Relaxed structures from a DFT study of gaseous SnMe3F; name: fluorotrimethyltin

They can include metastable forms and fragments. An ion may have rearranged or come apart. Learned potentials proposed many of the starting structures.

The neutral form of SnMe3F (3 C, 1 F, 9 H and 1 Sn atoms, singlet), relaxed in ωB97X-D3(BJ):
14
pbc="F F F"
Sn -0.114 -0.041 0.327
C 1.729 -1.088 0.297
H 1.564 -2.145 0.552
H 2.42 -0.652 1.033
H 2.195 -1.034 -0.699
C 0.065 2.061 0.118
H 0.779 2.451 0.857
H -0.911 2.538 0.286
H 0.419 2.327 -0.889
C -1.642 -0.918 -0.852
H -2.597 -0.406 -0.669
H -1.756 -1.98 -0.589
H -1.402 -0.844 -1.924
F -0.749 -0.269 2.152

The cation of SnMe3F (3 C, 1 F, 9 H and 1 Sn atoms, charge +1, doublet), relaxed in ωB97X-D3(BJ):
14
pbc="F F F"
Sn 0.091 0.082 0.577
C 1.659 -1.3 0.501
H 1.241 -2.301 0.67
H 2.364 -1.053 1.309
H 2.174 -1.247 -0.468
C -0.192 2.135 0.299
H 0.34 2.659 1.108
H -1.268 2.346 0.37
H 0.209 2.451 -0.673
C -1.29 -0.768 -1.301
H -2.194 -0.204 -1.043
H -1.249 -1.827 -1.018
H -0.683 -0.428 -2.149
F -1.202 -0.545 1.817

The anion of SnMe3F (3 C, 1 F, 9 H and 1 Sn atoms, charge -1, doublet), relaxed in ωB97X-D3(BJ):
14
pbc="F F F"
Sn -0.197 -0.172 0.897
C 1.736 -1.055 0.07
H 1.723 -2.155 0.143
H 2.608 -0.668 0.623
H 1.816 -0.759 -0.993
C 0.17 1.873 0.247
H 0.974 2.346 0.836
H -0.751 2.466 0.373
H 0.468 1.885 -0.816
C -1.505 -0.946 -0.662
H -2.497 -0.475 -0.572
H -1.627 -2.039 -0.582
H -1.083 -0.718 -1.658
F -1.835 0.417 2.096
